Relaxed crystal structures

Ta3WCo12 (Im-3m), relaxed in r2SCAN:
{"group": "Im-3m", "cell": {"a": 7.208}, "sites": [["W", "2a", 0, 0, 0], ["Ta", "6b", 0, 0.5, 0.5], ["Co", "24h", 0, 0.2481, 0.2481]]}

LaCo8NiSi4 (I4/mcm), relaxed in r2SCAN:
{"group": "I4/mcm", "cell": {"a": 7.731, "c": 11.586}, "sites": [["La", "4a", 0, 0, 0.25], ["Co", "16k", 0.0693, 0.1955, 0], ["Co", "16l", 0.6302, 0.1302, 0.1796], ["Ni", "4d", 0, 0.5, 0], ["Si", "16l", 0.1662, 0.6662, 0.1247]]}

Zr4Co7Cu (R-3m), relaxed in r2SCAN:
{"group": "R-3m", "cell": {"a": 4.831, "c": 25.19}, "sites": [["Cu", "3a", 0, 0, 0], ["Co", "3b", 0, 0, 0.5], ["Co", "18h", 0.4992, 0.5008, 0.25], ["Zr", "6c", 0, 0, 0.1889], ["Zr", "6c", 0, 0, 0.3082]]}

CoPd2 (P4/nmm), relaxed in r2SCAN:
{"group": "P4/nmm", "origin": 2, "cell": {"a": 2.742, "c": 10.914}, "sites": [["Co", "2c", 0.25, 0.25, 0.0625], ["Pd", "2c", 0.25, 0.25, 0.7765], ["Pd", "2c", 0.25, 0.25, 0.4081]]}
